Relaxed crystal structures

SiTeS (P21/c), relaxed in HSE06+D3:
{"group": "P2_1/c", "cell": {"a": 7.194, "b": 7.516, "c": 6.549, "beta": 113.53}, "sites": [["Si", "4e", 0.1339, 0.1245, 0.1407], ["Te", "4e", 0.2903, 0.1067, 0.5564], ["S", "4e", 0.1898, 0.6225, 0.5141]]}

ScAlTeS2 (P-3m1), relaxed in HSE06+D3:
{"group": "P-3m1", "cell": {"a": 3.876, "c": 18.451}, "sites": [["S", "2d", "1/3", "2/3", 0.079], ["Sc", "2c", 0, 0, 0.1389], ["S", "2d", "2/3", "1/3", 0.2216], ["Al", "2d", "2/3", "1/3", 0.3381], ["Te", "2d", "1/3", "2/3", 0.409]]}

YAlTeS2 (P-3m1), relaxed in HSE06+D3:
{"group": "P-3m1", "cell": {"a": 4.032, "c": 18.685}, "sites": [["S", "2d", "1/3", "2/3", 0.0781], ["Y", "2c", 0, 0, 0.1414], ["S", "2d", "2/3", "1/3", 0.2293], ["Al", "2d", "2/3", "1/3", 0.3444], ["Te", "2d", "1/3", "2/3", 0.41]]}

ScGaTeS2 (P-3m1), relaxed in HSE06+D3:
{"group": "P-3m1", "cell": {"a": 3.884, "c": 18.393}, "sites": [["S", "2d", "1/3", "2/3", 0.0791], ["Sc", "2c", 0, 0, 0.1392], ["S", "2d", "2/3", "1/3", 0.2212], ["Ga", "2d", "2/3", "1/3", 0.3394], ["Te", "2d", "1/3", "2/3", 0.4101]]}

LuAlTeS2 (P-3m1), relaxed in HSE06+D3:
{"group": "P-3m1", "cell": {"a": 3.979, "c": 18.662}, "sites": [["S", "2d", "1/3", "2/3", 0.0785], ["Lu", "2c", 0, 0, 0.1409], ["S", "2d", "2/3", "1/3", 0.2274], ["Al", "2d", "2/3", "1/3", 0.3426], ["Te", "2d", "1/3", "2/3", 0.4098]]}

LuAlTeS2 (R-3m), relaxed in HSE06+D3:
{"group": "R-3m", "cell": {"a": 3.976, "c": 56.072}, "sites": [["S", "6c", 0, 0, 0.3594], ["Lu", "6c", 0, 0, 0.0469], ["S", "6c", 0, 0, 0.7424], ["Al", "6c", 0, 0, 0.7808], ["Te", "6c", 0, 0, 0.1366]]}

LuAl2Te2S2 (R-3m), relaxed in HSE06+D3:
{"group": "R-3m", "cell": {"a": 3.997, "c": 80.962}, "sites": [["S", "6c", 0, 0, 0.3514], ["Lu", "6c", 0, 0, 0.0323], ["S", "6c", 0, 0, 0.7188], ["Al", "6c", 0, 0, 0.7454], ["Te", "6c", 0, 0, 0.4275], ["Te", "6c", 0, 0, 0.802], ["Al", "6c", 0, 0, 0.4844]]}

Lu2MgAl4Te4S6 (P-3m1), relaxed in HSE06+D3:
{"group": "P-3m1", "cell": {"a": 3.975, "c": 31.353}, "sites": [["S", "2d", "1/3", "2/3", 0.0466], ["Lu", "2c", 0, 0, 0.0839], ["S", "2d", "2/3", "1/3", 0.1354], ["Al", "2d", "2/3", "1/3", 0.2039], ["Te", "2d", "1/3", "2/3", 0.244], ["Te", "2d", "2/3", "1/3", 0.3513], ["Al", "2d", "1/3", "2/3", 0.3915], ["S", "2d", "1/3", "2/3", 0.4602], ["Mg", "1b", 0, 0, 0.5]]}

LuMgAl3Te3S4 (P-3m1), relaxed in HSE06+D3:
{"group": "P-3m1", "cell": {"a": 3.974, "c": 44.05}, "sites": [["S", "2d", "1/3", "2/3", 0.0332], ["Lu", "2c", 0, 0, 0.0597], ["S", "2d", "2/3", "1/3", 0.0964], ["Al", "2d", "2/3", "1/3", 0.1452], ["Te", "2d", "1/3", "2/3", 0.1737], ["Te", "2d", "2/3", "1/3", 0.2501], ["Al", "2d", "1/3", "2/3", 0.2787], ["S", "2d", "1/3", "2/3", 0.3276], ["Mg", "2c", 0, 0, 0.356], ["S", "2d", "2/3", "1/3", 0.3843], ["Al", "2d", "2/3", "1/3", 0.4332], ["Te", "2d", "1/3", "2/3", 0.4618]]}

LuAlTeS2 (R-3m), relaxed in HSE06+D3:
{"group": "R-3m", "cell": {"a": 3.994, "c": 55.36}, "sites": [["S", "6c", 0, 0, 0.6919], ["Lu", "6c", 0, 0, 0.3792], ["S", "6c", 0, 0, 0.0749], ["Al", "6c", 0, 0, 0.1138], ["Te", "6c", 0, 0, 0.8029]]}

Mg2ScAl5Te5S6 (R-3m), relaxed in HSE06+D3:
{"group": "R-3m", "cell": {"a": 3.947, "c": 206.881}, "sites": [["S", "6c", 0, 0, 0.3404], ["Sc", "6c", 0, 0, 0.0122], ["S", "6c", 0, 0, 0.6861], ["Al", "6c", 0, 0, 0.6965], ["Te", "6c", 0, 0, 0.3693], ["Te", "6c", 0, 0, 0.052], ["Al", "6c", 0, 0, 0.7248], ["S", "6c", 0, 0, 0.7352], ["Mg", "6c", 0, 0, 0.408], ["S", "6c", 0, 0, 0.0807], ["Al", "6c", 0, 0, 0.0911], ["Te", "6c", 0, 0, 0.764], ["Te", "6c", 0, 0, 0.4467], ["Al", "6c", 0, 0, 0.1195], ["S", "6c", 0, 0, 0.1299], ["Mg", "6c", 0, 0, 0.8027], ["S", "6c", 0, 0, 0.4754], ["Al", "6c", 0, 0, 0.4858], ["Te", "6c", 0, 0, 0.1586]]}

Mg3Sc2Al8Te8S10 (R-3m), relaxed in HSE06+D3:
{"group": "R-3m", "cell": {"a": 3.941, "c": 168.995}, "sites": [["S", "6c", 0, 0, 0.6753], ["Sc", "6c", 0, 0, 0.0149], ["S", "6c", 0, 0, 0.3572], ["Al", "6c", 0, 0, 0.3699], ["Te", "6c", 0, 0, 0.7108], ["Te", "6c", 0, 0, 0.0638], ["Al", "6c", 0, 0, 0.4046], ["S", "6c", 0, 0, 0.4174], ["Mg", "6c", 0, 0, 0.7582], ["S", "6c", 0, 0, 0.0989], ["Al", "6c", 0, 0, 0.1117], ["Te", "6c", 0, 0, 0.4526], ["Te", "6c", 0, 0, 0.8056], ["Al", "6c", 0, 0, 0.1465], ["S", "6c", 0, 0, 0.1592], ["Mg", "3b", 0, 0, 0.5]]}

Mg3Sc2Al8Te8S10 (R-3m), relaxed in r2SCAN:
{"group": "R-3m", "cell": {"a": 4.005, "c": 178.82}, "sites": [["S", "6c", 0, 0, 0.6762], ["Sc", "6c", 0, 0, 0.0154], ["S", "6c", 0, 0, 0.3573], ["Al", "6c", 0, 0, 0.3694], ["Te", "6c", 0, 0, 0.7099], ["Te", "6c", 0, 0, 0.0653], ["Al", "6c", 0, 0, 0.4057], ["S", "6c", 0, 0, 0.4179], ["Mg", "6c", 0, 0, 0.7584], ["S", "6c", 0, 0, 0.0989], ["Al", "6c", 0, 0, 0.111], ["Te", "6c", 0, 0, 0.4515], ["Te", "6c", 0, 0, 0.8069], ["Al", "6c", 0, 0, 0.1473], ["S", "6c", 0, 0, 0.1595], ["Mg", "3b", 0, 0, 0.5]]}

Mg3Sc2Al8Te8S10 (P-3m1), relaxed in HSE06+D3:
{"group": "P-3m1", "cell": {"a": 3.947, "c": 56.12}, "sites": [["S", "2d", "1/3", "2/3", 0.0248], ["Sc", "2d", "2/3", "1/3", 0.0434], ["S", "2c", 0, 0, 0.0703], ["Al", "2c", 0, 0, 0.1086], ["Te", "2d", "1/3", "2/3", 0.1312], ["Te", "2d", "2/3", "1/3", 0.1904], ["Al", "2c", 0, 0, 0.2131], ["S", "2c", 0, 0, 0.2514], ["Mg", "2d", "1/3", "2/3", 0.2739], ["S", "2d", "2/3", "1/3", 0.2963], ["Al", "2d", "2/3", "1/3", 0.3346], ["Te", "2c", 0, 0, 0.3573], ["Te", "2d", "1/3", "2/3", 0.4165], ["Al", "2d", "2/3", "1/3", 0.4392], ["S", "2d", "2/3", "1/3", 0.4776], ["Mg", "1b", 0, 0, 0.5]]}

Mg3Sc2Al8Te8S10 (P2/m), relaxed in HSE06+D3:
{"group": "P2/m", "cell": {"a": 6.795, "b": 3.935, "c": 56.514, "beta": 90.34}, "sites": [["Sc", "1a", 0, 0, 0], ["Sc", "1e", 0.5, 0.5, 0], ["S", "2m", 0.3406, 0, 0.0233], ["S", "2n", 0.8239, 0.5, 0.0241], ["Sc", "2m", 0.6534, 0, 0.0536], ["S", "2m", 0.9714, 0, 0.072], ["S", "2n", 0.4765, 0.5, 0.072], ["Al", "2m", -0.0316, 0, 0.1096], ["Al", "2n", 0.4859, 0.5, 0.1107], ["Te", "2m", 0.3097, 0, 0.1318], ["Te", "2n", 0.8149, 0.5, 0.134], ["Te", "2m", 0.6488, 0, 0.1918], ["Te", "2n", 0.15, 0.5, 0.1917], ["Al", "2m", -0.0158, 0, 0.2143], ["Al", "2n", 0.4843, 0.5, 0.2145], ["S", "2m", -0.014, 0, 0.2525], ["S", "2n", 0.4858, 0.5, 0.2526], ["Mg", "2m", 0.3204, 0, 0.2749], ["Mg", "2n", 0.8206, 0.5, 0.2748], ["S", "2m", 0.6553, 0, 0.2972], ["S", "2n", 0.1549, 0.5, 0.2972], ["Al", "2m", 0.657, 0, 0.3353], ["Al", "2n", 0.1569, 0.5, 0.3353], ["Te", "2m", -0.0082, 0, 0.358], ["Te", "2n", 0.4918, 0.5, 0.358], ["Te", "2m", 0.3287, 0, 0.4169], ["Te", "2n", 0.8287, 0.5, 0.4169], ["Al", "2m", 0.6635, 0, 0.4395], ["Al", "2n", 0.1635, 0.5, 0.4395], ["S", "2m", 0.6654, 0, 0.4777], ["S", "2n", 0.1654, 0.5, 0.4777], ["Mg", "1c", 0, 0, 0.5], ["Mg", "1h", 0.5, 0.5, 0.5]]}

ScAlTeS2 (C2/m), relaxed in HSE06+D3:
{"group": "C2/m", "cell": {"a": 6.609, "b": 11.752, "c": 18.481, "beta": 90.06}, "sites": [["Sc", "4g", 0, 0.1551, 0], ["Sc", "8j", 0.1547, 0.3378, 0.1542], ["Al", "4i", 0.4948, 0, 0.3375], ["Al", "8j", 0.0075, 0.1692, 0.6607], ["Te", "4i", 0.1693, 0, 0.5914], ["Te", "8j", 0.1703, 0.3352, 0.5895], ["S", "4i", 0.1849, 0, 0.9268], ["S", "4i", 0.4774, 0, 0.2208], ["S", "8j", 0.0079, 0.1692, 0.7769], ["S", "8j", 0.169, 0.3093, 0.9234]]}
